Relaxed structures from a DFT study of the reaction Ge2H6(g) → GeH3* + GeH3* (dissociative adsorption) at two neighbouring rebonded atoms at a step's foot (bare Ge and bare Ge) on otherwise H-covered Si(001)-2×1 with rebonded SB steps

They can include metastable forms and reference structures, such as a clean host or a free molecule. Learned potentials proposed many of the starting structures, and made any amorphous part.

A slab (Ge4H96Si202), relaxed in r2SCAN+rVV10 with the first 128 atoms held:
302
Lattice="15.3748 0 0 0 30.7495 0 0 0 25" pbc="T T F"
H 1.922 0.789 6
H 5.766 0.789 6
H 9.609 0.789 6
H 13.453 0.789 6
H 1.922 3.055 6
H 5.766 3.055 6
H 9.609 3.055 6
H 13.453 3.055 6
H 1.922 4.633 6
H 5.766 4.633 6
H 9.609 4.633 6
H 13.453 4.633 6
H 1.922 6.899 6
H 5.766 6.899 6
H 9.609 6.899 6
H 13.453 6.899 6
H 1.922 8.476 6
H 5.766 8.476 6
H 9.609 8.476 6
H 13.453 8.476 6
H 1.922 10.742 6
H 5.766 10.742 6
H 9.609 10.742 6
H 13.453 10.742 6
H 1.922 12.32 6
H 5.766 12.32 6
H 9.609 12.32 6
H 13.453 12.32 6
H 1.922 14.586 6
H 5.766 14.586 6
H 9.609 14.586 6
H 13.453 14.586 6
H 1.922 16.164 6
H 5.766 16.164 6
H 9.609 16.164 6
H 13.453 16.164 6
H 1.922 18.43 6
H 5.766 18.43 6
H 9.609 18.43 6
H 13.453 18.43 6
H 1.922 20.007 6
H 5.766 20.007 6
H 9.609 20.007 6
H 13.453 20.007 6
H 1.922 22.273 6
H 5.766 22.273 6
H 9.609 22.273 6
H 13.453 22.273 6
H 1.922 23.851 6
H 5.766 23.851 6
H 9.609 23.851 6
H 13.453 23.851 6
H 1.922 26.117 6
H 5.766 26.117 6
H 9.609 26.117 6
H 13.453 26.117 6
H 1.922 27.695 6
H 5.766 27.695 6
H 9.609 27.695 6
H 13.453 27.695 6
H 1.922 29.961 6
H 5.766 29.961 6
H 9.609 29.961 6
H 13.453 29.961 6
Si 1.922 1.922 6.968
Si 5.766 1.922 6.968
Si 9.609 1.922 6.968
Si 13.453 1.922 6.968
Si 1.922 5.766 6.968
Si 5.766 5.766 6.968
Si 9.609 5.766 6.968
Si 13.453 5.766 6.968
Si 1.922 9.609 6.968
Si 5.766 9.609 6.968
Si 9.609 9.609 6.968
Si 13.453 9.609 6.968
Si 1.922 13.453 6.968
Si 5.766 13.453 6.968
Si 9.609 13.453 6.968
Si 13.453 13.453 6.968
Si 1.922 17.297 6.968
Si 5.766 17.297 6.968
Si 9.609 17.297 6.968
Si 13.453 17.297 6.968
Si 1.922 21.14 6.968
Si 5.766 21.14 6.968
Si 9.609 21.14 6.968
Si 13.453 21.14 6.968
Si 1.922 24.984 6.968
Si 5.766 24.984 6.968
Si 9.609 24.984 6.968
Si 13.453 24.984 6.968
Si 1.922 28.828 6.968
Si 5.766 28.828 6.968
Si 9.609 28.828 6.968
Si 13.453 28.828 6.968
Si 0 1.922 8.327
Si 3.844 1.922 8.327
Si 7.687 1.922 8.327
Si 11.531 1.922 8.327
Si 0 5.766 8.327
Si 3.844 5.766 8.327
Si 7.687 5.766 8.327
Si 11.531 5.766 8.327
Si 0 9.609 8.327
Si 3.844 9.609 8.327
Si 7.687 9.609 8.327
Si 11.531 9.609 8.327
Si 0 13.453 8.327
Si 3.844 13.453 8.327
Si 7.687 13.453 8.327
Si 11.531 13.453 8.327
Si 0 17.297 8.327
Si 3.844 17.297 8.327
Si 7.687 17.297 8.327
Si 11.531 17.297 8.327
Si 0 21.14 8.327
Si 3.844 21.14 8.327
Si 7.687 21.14 8.327
Si 11.531 21.14 8.327
Si 0 24.984 8.327
Si 3.844 24.984 8.327
Si 7.687 24.984 8.327
Si 11.531 24.984 8.327
Si 0 28.828 8.327
Si 3.844 28.828 8.327
Si 7.687 28.828 8.327
Si 11.531 28.828 8.327
Si 0.001 3.843 9.629
Si 3.843 3.843 9.628
Si 7.686 3.844 9.629
Si 11.528 3.844 9.631
Si 3.882 11.528 9.622
Si 7.66 11.527 9.622
Si 11.534 11.527 9.622
Si 15.362 11.525 9.618
Si 3.863 26.91 9.615
Si 7.667 26.911 9.615
Si 11.551 26.911 9.615
Si 15.355 26.911 9.615
Si 3.873 15.38 9.668
Si 7.658 15.382 9.669
Si 11.553 15.381 9.669
Si 15.355 15.382 9.668
Si 3.876 19.219 9.709
Si 7.653 19.219 9.709
Si 11.564 19.219 9.71
Si 15.343 19.219 9.711
Si 3.868 23.057 9.668
Si 7.662 23.057 9.668
Si 11.556 23.057 9.668
Si 15.35 23.057 9.669
Si 0.01 7.713 9.787
Si 3.854 7.717 9.796
Si 7.674 7.713 9.792
Si 11.526 7.716 9.791
Si 3.845 30.718 9.793
Si 7.685 30.719 9.793
Si 11.533 30.719 9.793
Si 15.373 30.719 9.794
Si 1.923 3.842 10.944
Si 5.764 3.843 10.943
Si 9.606 3.841 10.946
Si 13.453 3.837 10.941
Si 1.933 11.496 10.867
Si 9.598 11.502 10.893
Si 1.922 26.939 10.869
Si 9.609 26.941 10.868
Si 5.777 11.564 10.988
Si 13.445 11.586 10.956
Si 1.926 15.38 10.952
Si 9.605 15.385 10.952
Si 1.923 19.218 11.006
Si 9.608 19.224 11.003
Si 1.922 23.056 10.953
Si 9.609 23.059 10.951
Si 5.765 26.857 10.957
Si 13.453 26.857 10.957
Si 5.766 15.417 11.08
Si 13.455 15.438 11.066
Si 5.765 23.01 11.072
Si 13.453 23.01 11.072
Si 1.928 7.757 11.233
Si 9.601 7.752 11.224
Si 13.46 7.751 11.221
Si 5.764 19.219 11.172
Si 13.453 19.221 11.173
Si 1.922 30.678 11.233
Si 5.763 30.656 11.242
Si 9.61 30.676 11.231
Si 13.453 30.657 11.244
Si 5.764 7.8 11.259
Si 1.936 13.392 12.161
Si 9.566 13.41 12.179
Si 1.922 25.043 12.161
Si 9.609 25.045 12.16
Si 13.468 13.483 12.337
Si 1.925 17.268 12.303
Si 9.603 17.277 12.302
Si 1.922 21.168 12.303
Si 9.608 21.173 12.302
Si 5.765 24.967 12.337
Si 13.453 24.967 12.338
Si 1.922 2.008 12.428
Si 5.761 1.998 12.42
Si 9.609 2.004 12.426
Si 13.453 1.999 12.426
Si 1.924 5.677 12.428
Si 5.762 5.689 12.417
Si 9.601 5.677 12.432
Si 13.456 5.674 12.424
Si 5.793 13.465 12.355
Si 1.942 9.847 12.523
Si 9.426 9.817 12.519
Si 13.525 9.838 12.532
Si 1.922 28.588 12.525
Si 9.609 28.589 12.524
Si 5.831 9.881 12.601
Si 5.766 17.273 12.551
Si 13.455 17.277 12.558
Si 5.765 21.166 12.554
Si 13.453 21.167 12.556
Si 5.764 28.558 12.558
Si 13.453 28.557 12.559
Ge 11.457 10.693 13.47
Si 11.461 13.246 13.543
Si -0.001 2.634 13.641
Si 3.846 2.637 13.64
Si 7.682 2.624 13.634
Si 11.532 2.634 13.64
Si 0.002 5.045 13.641
Si 3.848 5.047 13.639
Si 7.673 5.031 13.635
Si 11.531 5.045 13.635
Si 0.074 13.14 13.567
Si 3.796 13.123 13.566
Si 7.749 13.114 13.628
Si 0.063 25.303 13.567
Si 3.781 25.303 13.567
Si 7.749 25.308 13.566
Si 11.469 25.307 13.566
Si 0.053 10.644 13.735
Si 3.847 10.616 13.728
Si 0.024 27.802 13.736
Si 3.82 27.802 13.736
Si 7.711 27.805 13.735
Si 11.507 27.804 13.735
Si 0.119 17.182 13.804
Si 3.732 17.179 13.803
Si 7.799 17.201 13.805
Si 11.412 17.207 13.799
Si 0.116 21.257 13.804
Si 3.729 21.256 13.803
Si 7.802 21.268 13.801
Si 11.415 21.268 13.801
Ge 7.697 10.505 14.158
H 9.364 7.547 14.854
Si 0.722 15.071 14.903
Si 3.143 15.06 14.896
Si 8.37 15.091 14.895
Si 10.789 15.124 14.923
Si 0.712 23.37 14.901
Si 3.133 23.37 14.9
Si 8.398 23.378 14.9
Si 10.818 23.378 14.9
H -0.001 2.109 15.04
H 3.845 2.109 15.038
H 7.683 2.102 15.034
H 11.532 2.114 15.04
H 7.659 5.53 15.044
H 3.847 5.572 15.038
H 11.546 5.57 15.035
H 15.371 5.573 15.039
Si 0.717 19.22 14.98
Si 3.132 19.217 14.979
Si 8.397 19.236 14.978
Si 10.812 19.238 14.982
H 0.034 10.141 15.14
H 3.794 10.14 15.144
H 0.039 28.294 15.146
H 3.804 28.294 15.146
H 7.726 28.297 15.144
H 11.491 28.296 15.145
H 11.388 10.084 15.207
Ge 9.325 7.873 16.339
H 0.232 15.067 16.315
H 3.621 15.069 16.311
H 7.906 15.121 16.316
H 11.304 15.099 16.325
H 0.227 23.37 16.314
H 3.617 23.37 16.313
H 7.912 23.376 16.313
H 11.305 23.376 16.313
H 0.222 19.219 16.39
H 3.624 19.219 16.389
H 7.904 19.235 16.389
H 11.31 19.232 16.39
Ge 10.734 9.795 16.65
H 7.914 8.209 16.788
H 10.076 11.113 17.026
H 9.892 6.701 17.135
H 11.999 9.584 17.48

A slab (Ge4H96Si202), relaxed in r2SCAN+rVV10 with the first 128 atoms held:
302
Lattice="15.3748 0 0 0 30.7495 0 0 0 25" pbc="T T F"
H 1.922 0.789 6
H 5.766 0.789 6
H 9.609 0.789 6
H 13.453 0.789 6
H 1.922 3.055 6
H 5.766 3.055 6
H 9.609 3.055 6
H 13.453 3.055 6
H 1.922 4.633 6
H 5.766 4.633 6
H 9.609 4.633 6
H 13.453 4.633 6
H 1.922 6.899 6
H 5.766 6.899 6
H 9.609 6.899 6
H 13.453 6.899 6
H 1.922 8.476 6
H 5.766 8.476 6
H 9.609 8.476 6
H 13.453 8.476 6
H 1.922 10.742 6
H 5.766 10.742 6
H 9.609 10.742 6
H 13.453 10.742 6
H 1.922 12.32 6
H 5.766 12.32 6
H 9.609 12.32 6
H 13.453 12.32 6
H 1.922 14.586 6
H 5.766 14.586 6
H 9.609 14.586 6
H 13.453 14.586 6
H 1.922 16.164 6
H 5.766 16.164 6
H 9.609 16.164 6
H 13.453 16.164 6
H 1.922 18.43 6
H 5.766 18.43 6
H 9.609 18.43 6
H 13.453 18.43 6
H 1.922 20.007 6
H 5.766 20.007 6
H 9.609 20.007 6
H 13.453 20.007 6
H 1.922 22.273 6
H 5.766 22.273 6
H 9.609 22.273 6
H 13.453 22.273 6
H 1.922 23.851 6
H 5.766 23.851 6
H 9.609 23.851 6
H 13.453 23.851 6
H 1.922 26.117 6
H 5.766 26.117 6
H 9.609 26.117 6
H 13.453 26.117 6
H 1.922 27.695 6
H 5.766 27.695 6
H 9.609 27.695 6
H 13.453 27.695 6
H 1.922 29.961 6
H 5.766 29.961 6
H 9.609 29.961 6
H 13.453 29.961 6
Si 1.922 1.922 6.968
Si 5.766 1.922 6.968
Si 9.609 1.922 6.968
Si 13.453 1.922 6.968
Si 1.922 5.766 6.968
Si 5.766 5.766 6.968
Si 9.609 5.766 6.968
Si 13.453 5.766 6.968
Si 1.922 9.609 6.968
Si 5.766 9.609 6.968
Si 9.609 9.609 6.968
Si 13.453 9.609 6.968
Si 1.922 13.453 6.968
Si 5.766 13.453 6.968
Si 9.609 13.453 6.968
Si 13.453 13.453 6.968
Si 1.922 17.297 6.968
Si 5.766 17.297 6.968
Si 9.609 17.297 6.968
Si 13.453 17.297 6.968
Si 1.922 21.14 6.968
Si 5.766 21.14 6.968
Si 9.609 21.14 6.968
Si 13.453 21.14 6.968
Si 1.922 24.984 6.968
Si 5.766 24.984 6.968
Si 9.609 24.984 6.968
Si 13.453 24.984 6.968
Si 1.922 28.828 6.968
Si 5.766 28.828 6.968
Si 9.609 28.828 6.968
Si 13.453 28.828 6.968
Si 0 1.922 8.327
Si 3.844 1.922 8.327
Si 7.687 1.922 8.327
Si 11.531 1.922 8.327
Si 0 5.766 8.327
Si 3.844 5.766 8.327
Si 7.687 5.766 8.327
Si 11.531 5.766 8.327
Si 0 9.609 8.327
Si 3.844 9.609 8.327
Si 7.687 9.609 8.327
Si 11.531 9.609 8.327
Si 0 13.453 8.327
Si 3.844 13.453 8.327
Si 7.687 13.453 8.327
Si 11.531 13.453 8.327
Si 0 17.297 8.327
Si 3.844 17.297 8.327
Si 7.687 17.297 8.327
Si 11.531 17.297 8.327
Si 0 21.14 8.327
Si 3.844 21.14 8.327
Si 7.687 21.14 8.327
Si 11.531 21.14 8.327
Si 0 24.984 8.327
Si 3.844 24.984 8.327
Si 7.687 24.984 8.327
Si 11.531 24.984 8.327
Si 0 28.828 8.327
Si 3.844 28.828 8.327
Si 7.687 28.828 8.327
Si 11.531 28.828 8.327
Si -0.001 3.844 9.629
Si 3.842 3.843 9.63
Si 7.689 3.843 9.63
Si 11.532 3.843 9.629
Si 3.855 11.525 9.617
Si 7.686 11.527 9.622
Si 11.56 11.527 9.621
Si 15.338 11.528 9.621
Si 3.863 26.911 9.616
Si 7.668 26.911 9.615
Si 11.551 26.911 9.615
Si 15.355 26.911 9.615
Si 3.864 15.382 9.669
Si 7.666 15.38 9.67
Si 11.56 15.381 9.67
Si 15.346 15.38 9.669
Si 3.876 19.219 9.711
Si 7.655 19.219 9.71
Si 11.565 19.219 9.709
Si 15.342 19.219 9.709
Si 3.868 23.057 9.669
Si 7.662 23.057 9.668
Si 11.556 23.057 9.668
Si 15.35 23.057 9.668
Si 3.833 7.713 9.785
Si 7.691 7.716 9.788
Si 11.545 7.713 9.79
Si 15.366 7.716 9.794
Si 3.845 30.719 9.795
Si 7.686 30.719 9.795
Si 11.533 30.719 9.794
Si 15.372 30.719 9.794
Si 1.92 3.843 10.944
Si 5.765 3.837 10.942
Si 9.611 3.841 10.943
Si 13.453 3.846 10.945
Si 1.912 11.496 10.867
Si 9.622 11.5 10.893
Si 1.922 26.94 10.869
Si 9.609 26.942 10.868
Si 5.773 11.587 10.953
Si 13.444 11.564 10.986
Si 1.918 15.38 10.953
Si 9.613 15.382 10.956
Si 1.921 19.218 11.006
Si 9.61 19.223 11.003
Si 1.922 23.056 10.953
Si 9.609 23.059 10.951
Si 5.765 26.858 10.957
Si 13.453 26.858 10.957
Si 5.764 15.437 11.067
Si 13.453 15.417 11.08
Si 5.765 23.011 11.072
Si 13.454 23.011 11.072
Si 5.757 7.748 11.217
Si 1.916 7.756 11.232
Si 9.617 7.752 11.219
Si 5.765 19.221 11.174
Si 13.454 19.219 11.172
Si 1.921 30.679 11.234
Si 5.766 30.658 11.245
Si 9.609 30.68 11.234
Si 13.453 30.66 11.245
Si 13.457 7.798 11.255
Si 1.908 13.392 12.161
Si 9.653 13.405 12.183
Si 1.922 25.043 12.161
Si 9.609 25.046 12.16
Si 5.751 13.481 12.338
Si 1.92 17.268 12.304
Si 9.616 17.276 12.302
Si 1.922 21.168 12.304
Si 9.61 21.173 12.302
Si 5.765 24.968 12.338
Si 13.453 24.968 12.337
Si 1.92 2.009 12.428
Si 5.765 2.001 12.428
Si 9.611 2.01 12.429
Si 13.453 2.004 12.426
Si 1.918 5.678 12.427
Si 5.762 5.675 12.425
Si 9.614 5.679 12.422
Si 13.453 5.692 12.419
Si 13.427 13.464 12.355
Si 1.903 9.846 12.522
Si 5.69 9.835 12.523
Si 9.797 9.812 12.519
Si 1.922 28.588 12.525
Si 9.609 28.59 12.524
Si 13.393 9.877 12.594
Si 5.764 17.277 12.558
Si 13.453 17.273 12.551
Si 5.765 21.167 12.556
Si 13.454 21.167 12.554
Si 5.765 28.558 12.559
Si 13.453 28.559 12.558
Ge 7.759 10.681 13.461
Si 7.756 13.24 13.547
Si 3.844 2.636 13.642
Si 7.687 2.64 13.641
Si 11.534 2.641 13.642
Si 15.372 2.64 13.641
Si 3.841 5.047 13.641
Si 7.69 5.052 13.634
Si 11.537 5.053 13.638
Si 15.368 5.05 13.639
Si 0.049 13.121 13.566
Si 3.77 13.139 13.566
Si 11.473 13.11 13.629
Si 0.062 25.304 13.567
Si 3.781 25.304 13.567
Si 7.75 25.307 13.566
Si 11.469 25.308 13.566
Si 3.793 10.643 13.732
Si 15.373 10.614 13.726
Si 0.024 27.802 13.736
Si 3.82 27.802 13.736
Si 7.711 27.804 13.735
Si 11.508 27.805 13.735
Si 0.113 17.179 13.803
Si 3.725 17.182 13.804
Si 7.807 17.208 13.8
Si 11.42 17.203 13.805
Si 0.115 21.256 13.803
Si 3.728 21.257 13.804
Si 7.804 21.268 13.801
Si 11.417 21.268 13.801
Ge 11.534 10.49 14.155
Si 0.702 15.059 14.895
Si 3.122 15.071 14.902
Si 8.431 15.124 14.922
Si 10.852 15.091 14.892
Si 0.711 23.37 14.9
Si 3.132 23.37 14.9
Si 8.4 23.378 14.9
Si 10.82 23.378 14.899
H -0.001 2.113 15.039
H 3.844 2.111 15.04
H 7.687 2.12 15.041
H 11.532 2.116 15.04
H 3.846 5.575 15.038
H 7.686 5.582 15.033
H 11.53 5.58 15.036
H 15.372 5.576 15.037
Si 0.713 19.217 14.979
Si 3.127 19.22 14.981
Si 8.407 19.239 14.982
Si 10.821 19.237 14.979
H 0.05 10.137 15.141
H 3.816 10.138 15.137
H 0.039 28.294 15.146
H 3.804 28.294 15.146
H 7.727 28.296 15.145
H 11.491 28.296 15.145
H 7.739 10.094 15.208
H 9.252 8.34 16.07
H 9.768 12.499 16.313
H 0.225 15.068 16.312
H 3.612 15.066 16.314
H 7.919 15.094 16.326
H 11.314 15.117 16.315
H 0.227 23.37 16.314
H 3.616 23.37 16.314
H 7.914 23.375 16.313
H 11.306 23.376 16.313
H 0.221 19.219 16.39
H 3.621 19.219 16.391
H 7.909 19.232 16.39
H 11.314 19.236 16.389
Ge 8.473 9.559 16.536
H 7.253 9.142 17.353
Ge 9.722 11.425 17.392
H 11.121 10.961 17.754
H 8.991 11.967 18.617

A slab (Ge4H96Si202), relaxed in r2SCAN+rVV10 with the first 128 atoms held:
302
Lattice="15.3748 0 0 0 30.7495 0 0 0 25" pbc="T T F"
H 1.922 0.789 6
H 5.766 0.789 6
H 9.609 0.789 6
H 13.453 0.789 6
H 1.922 3.055 6
H 5.766 3.055 6
H 9.609 3.055 6
H 13.453 3.055 6
H 1.922 4.633 6
H 5.766 4.633 6
H 9.609 4.633 6
H 13.453 4.633 6
H 1.922 6.899 6
H 5.766 6.899 6
H 9.609 6.899 6
H 13.453 6.899 6
H 1.922 8.476 6
H 5.766 8.476 6
H 9.609 8.476 6
H 13.453 8.476 6
H 1.922 10.742 6
H 5.766 10.742 6
H 9.609 10.742 6
H 13.453 10.742 6
H 1.922 12.32 6
H 5.766 12.32 6
H 9.609 12.32 6
H 13.453 12.32 6
H 1.922 14.586 6
H 5.766 14.586 6
H 9.609 14.586 6
H 13.453 14.586 6
H 1.922 16.164 6
H 5.766 16.164 6
H 9.609 16.164 6
H 13.453 16.164 6
H 1.922 18.43 6
H 5.766 18.43 6
H 9.609 18.43 6
H 13.453 18.43 6
H 1.922 20.007 6
H 5.766 20.007 6
H 9.609 20.007 6
H 13.453 20.007 6
H 1.922 22.273 6
H 5.766 22.273 6
H 9.609 22.273 6
H 13.453 22.273 6
H 1.922 23.851 6
H 5.766 23.851 6
H 9.609 23.851 6
H 13.453 23.851 6
H 1.922 26.117 6
H 5.766 26.117 6
H 9.609 26.117 6
H 13.453 26.117 6
H 1.922 27.695 6
H 5.766 27.695 6
H 9.609 27.695 6
H 13.453 27.695 6
H 1.922 29.961 6
H 5.766 29.961 6
H 9.609 29.961 6
H 13.453 29.961 6
Si 1.922 1.922 6.968
Si 5.766 1.922 6.968
Si 9.609 1.922 6.968
Si 13.453 1.922 6.968
Si 1.922 5.766 6.968
Si 5.766 5.766 6.968
Si 9.609 5.766 6.968
Si 13.453 5.766 6.968
Si 1.922 9.609 6.968
Si 5.766 9.609 6.968
Si 9.609 9.609 6.968
Si 13.453 9.609 6.968
Si 1.922 13.453 6.968
Si 5.766 13.453 6.968
Si 9.609 13.453 6.968
Si 13.453 13.453 6.968
Si 1.922 17.297 6.968
Si 5.766 17.297 6.968
Si 9.609 17.297 6.968
Si 13.453 17.297 6.968
Si 1.922 21.14 6.968
Si 5.766 21.14 6.968
Si 9.609 21.14 6.968
Si 13.453 21.14 6.968
Si 1.922 24.984 6.968
Si 5.766 24.984 6.968
Si 9.609 24.984 6.968
Si 13.453 24.984 6.968
Si 1.922 28.828 6.968
Si 5.766 28.828 6.968
Si 9.609 28.828 6.968
Si 13.453 28.828 6.968
Si 0 1.922 8.327
Si 3.844 1.922 8.327
Si 7.687 1.922 8.327
Si 11.531 1.922 8.327
Si 0 5.766 8.327
Si 3.844 5.766 8.327
Si 7.687 5.766 8.327
Si 11.531 5.766 8.327
Si 0 9.609 8.327
Si 3.844 9.609 8.327
Si 7.687 9.609 8.327
Si 11.531 9.609 8.327
Si 0 13.453 8.327
Si 3.844 13.453 8.327
Si 7.687 13.453 8.327
Si 11.531 13.453 8.327
Si 0 17.297 8.327
Si 3.844 17.297 8.327
Si 7.687 17.297 8.327
Si 11.531 17.297 8.327
Si 0 21.14 8.327
Si 3.844 21.14 8.327
Si 7.687 21.14 8.327
Si 11.531 21.14 8.327
Si 0 24.984 8.327
Si 3.844 24.984 8.327
Si 7.687 24.984 8.327
Si 11.531 24.984 8.327
Si 0 28.828 8.327
Si 3.844 28.828 8.327
Si 7.687 28.828 8.327
Si 11.531 28.828 8.327
Si -0.001 3.844 9.629
Si 3.842 3.843 9.63
Si 7.689 3.843 9.63
Si 11.533 3.843 9.629
Si 3.855 11.525 9.617
Si 7.687 11.526 9.623
Si 11.56 11.526 9.622
Si 15.337 11.528 9.621
Si 3.863 26.911 9.616
Si 7.668 26.911 9.615
Si 11.551 26.911 9.615
Si 15.355 26.911 9.615
Si 3.862 15.382 9.667
Si 7.666 15.38 9.669
Si 11.562 15.382 9.668
Si 15.343 15.38 9.669
Si 3.875 19.219 9.711
Si 7.654 19.219 9.711
Si 11.565 19.219 9.71
Si 15.341 19.219 9.71
Si 3.868 23.057 9.669
Si 7.662 23.057 9.668
Si 11.556 23.057 9.668
Si 15.35 23.057 9.668
Si 3.834 7.713 9.787
Si 7.693 7.717 9.79
Si 11.547 7.713 9.791
Si 15.367 7.716 9.793
Si 3.845 30.719 9.795
Si 7.686 30.719 9.794
Si 11.533 30.719 9.794
Si 15.372 30.719 9.794
Si 1.921 3.843 10.944
Si 5.765 3.838 10.942
Si 9.611 3.841 10.943
Si 13.453 3.845 10.945
Si 1.911 11.496 10.866
Si 9.623 11.498 10.897
Si 1.922 26.94 10.869
Si 9.609 26.941 10.868
Si 5.773 11.588 10.952
Si 13.443 11.564 10.987
Si 1.916 15.381 10.951
Si 9.616 15.384 10.951
Si 1.92 19.218 11.006
Si 9.61 19.223 11.004
Si 1.921 23.056 10.953
Si 9.609 23.059 10.951
Si 5.765 26.858 10.957
Si 13.453 26.858 10.957
Si 5.761 15.441 11.063
Si 13.451 15.414 11.082
Si 5.765 23.011 11.072
Si 13.453 23.01 11.072
Si 5.759 7.75 11.221
Si 1.917 7.756 11.231
Si 9.619 7.751 11.222
Si 5.765 19.222 11.174
Si 13.454 19.218 11.173
Si 1.921 30.679 11.234
Si 5.766 30.658 11.245
Si 9.61 30.68 11.234
Si 13.453 30.66 11.245
Si 13.459 7.798 11.255
Si 1.903 13.393 12.158
Si 9.66 13.41 12.176
Si 1.922 25.043 12.161
Si 9.609 25.045 12.16
Si 5.746 13.486 12.331
Si 1.918 17.268 12.304
Si 9.615 17.275 12.302
Si 1.921 21.168 12.304
Si 9.61 21.173 12.302
Si 5.765 24.968 12.338
Si 13.453 24.968 12.337
Si 1.92 2.009 12.428
Si 5.766 2.001 12.428
Si 9.611 2.009 12.429
Si 13.453 2.004 12.425
Si 1.919 5.677 12.428
Si 5.763 5.674 12.427
Si 9.615 5.677 12.422
Si 13.454 5.692 12.418
Si 13.422 13.462 12.36
Si 1.904 9.846 12.522
Si 5.693 9.84 12.53
Si 9.814 9.808 12.529
Si 1.922 28.588 12.525
Si 9.609 28.59 12.524
Si 13.394 9.876 12.592
Si 5.762 17.277 12.557
Si 13.451 17.272 12.552
Si 5.765 21.168 12.556
Si 13.453 21.166 12.554
Si 5.765 28.558 12.559
Si 13.453 28.559 12.558
Ge 7.771 10.694 13.45
Si 7.757 13.244 13.524
Si 3.844 2.635 13.642
Si 7.687 2.639 13.64
Si 11.534 2.641 13.641
Si 15.372 2.639 13.641
Si 3.841 5.046 13.641
Si 7.691 5.051 13.635
Si 11.538 5.052 13.639
Si 15.369 5.05 13.639
Si 0.047 13.12 13.566
Si 3.766 13.143 13.561
Si 11.468 13.104 13.637
Si 0.062 25.304 13.567
Si 3.781 25.304 13.567
Si 7.75 25.307 13.566
Si 11.469 25.308 13.566
Si -0.001 10.613 13.725
Si 3.791 10.649 13.73
Si 0.023 27.802 13.736
Si 3.82 27.802 13.736
Si 7.711 27.805 13.735
Si 11.507 27.805 13.735
Si 0.111 17.179 13.803
Si 3.724 17.183 13.804
Si 7.805 17.206 13.8
Si 11.418 17.2 13.807
Si 0.114 21.257 13.803
Si 3.727 21.257 13.804
Si 7.803 21.267 13.801
Si 11.416 21.267 13.802
Ge 11.542 10.477 14.176
Si 0.7 15.059 14.895
Si 3.12 15.071 14.9
Si 8.428 15.117 14.915
Si 10.847 15.087 14.894
Si 0.711 23.37 14.9
Si 3.131 23.37 14.901
Si 8.4 23.377 14.901
Si 10.82 23.378 14.9
H -0.001 2.113 15.039
H 3.844 2.111 15.04
H 7.687 2.118 15.04
H 11.532 2.114 15.039
H 3.846 5.574 15.039
H 7.688 5.579 15.033
H 11.531 5.579 15.036
H 15.373 5.576 15.037
Si 0.711 19.217 14.979
Si 3.126 19.22 14.981
Si 8.406 19.237 14.982
Si 10.82 19.235 14.979
H 0.051 10.137 15.14
H 3.816 10.149 15.139
H 0.039 28.294 15.146
H 3.804 28.294 15.146
H 7.727 28.296 15.145
H 11.491 28.296 15.145
H 7.809 10.102 15.259
H 5.619 12.803 15.996
H 9.334 11.725 16.344
H 0.225 15.068 16.312
H 3.614 15.058 16.312
H 7.907 15.074 16.317
H 11.304 15.119 16.318
H 0.227 23.37 16.314
H 3.615 23.37 16.314
H 7.914 23.375 16.314
H 11.305 23.375 16.313
H 0.22 19.219 16.39
H 3.62 19.218 16.391
H 7.907 19.23 16.39
H 11.312 19.234 16.39
Ge 8.124 10.853 16.643
Ge 6.121 12.052 17.221
H 8.491 9.703 17.576
H 5.07 11.06 17.694
H 6.455 13.035 18.334
